Relaxed surfaces of Tm5S7 (C2/m)

Miller indices refer to the conventional cell with roughly a = 12.7 Å, b = 3.8 Å, c = 11.5 Å, beta = 95.8°. A slab's termination, or an adsorbate's site, needn't be the most stable one. Unless it was free, the lattice is the bulk crystal's, which may come from another functional.

A (10-1) slab (21 S and 15 Tm atoms), relaxed in r2SCAN+rVV10:
36
Lattice="3.8343 0 0 0 16.5525 0 0 0 27.8086" pbc="T T F"
S 0 8.757 7.646
S 1.917 15.408 8.294
Tm 1.917 7.213 8.442
S 0 5.25 8.654
Tm 0 13.82 9.048
S 1.917 11.893 9.255
Tm 1.917 3.714 9.715
Tm 0 10.115 9.926
S 0 1.892 10.162
Tm 1.917 0.024 10.644
S 1.917 8.371 10.709
S 0 14.832 11.394
S 1.917 4.463 12.133
S 0 10.864 12.564
Tm 0 2.709 12.86
Tm 1.917 9.11 13.248
S 1.917 0.87 13.283
S 0 7.354 13.904
Tm 0 15.631 13.904
S 1.917 13.839 14.525
Tm 1.917 5.599 14.56
Tm 0 12 14.949
S 0 3.844 15.244
S 1.917 10.245 15.676
S 0 16.429 16.415
S 1.917 6.337 17.1
Tm 1.917 14.685 17.165
S 0 12.817 17.647
Tm 0 4.594 17.882
Tm 1.917 10.995 18.093
S 1.917 2.816 18.554
Tm 0 0.889 18.761
S 0 9.459 19.155
Tm 1.917 7.496 19.367
S 1.917 15.853 19.515
S 0 5.952 20.163

A (001) slab (7 S and 5 Tm atoms), relaxed in r2SCAN+rVV10 with the first 4 atoms held:
12
Lattice="3.8343 0 0 -1.9172 6.3627 0 0 0 24.9373" pbc="T T F"
S 0 2.127 10.802
Tm 1.917 3.816 11.726
S 0 5.547 12.39
S 1.917 2.953 14.191
S 1.917 1.648 7.634
Tm 0 3.19 8.434
S 1.917 4.978 9.181
Tm 1.917 0.366 9.977
Tm 0 4.671 15.011
S 1.917 6.323 15.877
Tm 1.917 1.787 16.457
S 0 3.297 17.286

A (10-2) slab (28 S and 20 Tm atoms), relaxed in r2SCAN+rVV10 with the first 12 atoms held:
48
Lattice="3.8343 0 0 0 27.2107 0 0 0 26.1315" pbc="T T F"
Tm 1.917 25.435 12.924
Tm 1.917 2.059 13.028
S 0 3.973 13.003
S 0 7.743 13.006
Tm 1.917 13.799 13.009
S 0 15.664 13.028
Tm 1.917 17.529 13.047
S 0 19.409 12.999
S 0 23.585 13.049
S 0 0.145 13.052
Tm 1.917 5.893 13.132
S 0 11.92 13.056
S 0 0.138 7.306
S 0 3.768 7.628
S 0 23.722 7.653
Tm 1.917 2.025 7.808
Tm 1.917 25.438 7.791
S 1.917 9.674 10.025
Tm 0 4.061 10.241
S 1.917 21.463 10.183
S 1.917 5.99 10.33
Tm 0 23.321 10.289
S 1.917 25.267 10.34
S 1.917 2.153 10.37
S 1.917 13.33 10.359
S 1.917 17.81 10.372
Tm 0 7.86 10.465
Tm 0 11.629 10.532
Tm 0 19.516 10.468
Tm 0 7.964 15.57
Tm 0 19.667 15.627
S 1.917 21.588 15.6
Tm 0 0.185 15.652
S 1.917 1.903 15.699
S 1.917 6.239 15.735
S 1.917 13.631 15.659
S 1.917 17.78 15.702
Tm 0 23.501 15.723
S 1.917 25.445 15.716
Tm 0 11.752 15.839
S 1.917 9.862 15.933
Tm 1.917 14.04 18.178
Tm 1.917 17.773 18.22
Tm 1.917 21.586 18.22
S 0 12.321 18.432
S 0 19.644 18.446
S 0 23.318 18.372
S 0 15.953 18.696

A (311) slab (28 S and 20 Tm atoms), relaxed in r2SCAN+rVV10:
48
Lattice="8.5769 0 0 2.0067 11.9203 0 0 0 23.6937" pbc="T T F"
S 1.495 3.169 7.229
S 5.124 10.085 7.288
S 8.781 8.246 7.722
S 5.091 1.649 7.787
Tm 7.593 2.482 7.82
S 7.063 5.135 7.784
S 3.581 6.8 7.765
Tm 2.693 9.331 7.841
S 2.038 11.9 7.821
Tm 2.63 0.798 7.857
Tm 1.122 5.677 7.948
Tm 6.122 7.702 7.889
Tm 5.112 1.672 10.424
S 7.684 2.481 10.4
S 2.699 9.301 10.415
S 2.557 0.808 10.46
Tm 7.006 5.045 10.51
S 1.011 5.893 10.516
Tm 3.575 6.76 10.506
S 6.152 7.657 10.475
Tm 8.712 8.531 10.471
Tm 2.008 11.893 10.533
S 4.448 4.277 10.567
S 8.055 11.073 10.58
S 5.1 1.648 13.114
S 8.706 8.444 13.126
Tm 2.57 0.828 13.16
Tm 4.442 4.19 13.223
S 7.002 5.064 13.219
Tm 1.003 5.961 13.188
S 3.567 6.828 13.178
Tm 6.148 7.676 13.184
S 2.021 11.913 13.233
S 1.878 3.42 13.279
S 5.471 10.24 13.294
Tm 8.043 11.049 13.269
Tm 3.456 7.043 15.746
Tm 8.518 0.002 15.837
Tm 7.033 5.019 15.805
S 2.54 0.82 15.872
Tm 1.884 3.39 15.853
S 0.997 5.921 15.928
S 6.092 7.586 15.91
Tm 5.562 10.239 15.874
S 8.064 11.071 15.907
S 4.374 4.475 15.972
S 8.031 2.636 16.406
S 3.083 9.552 16.465
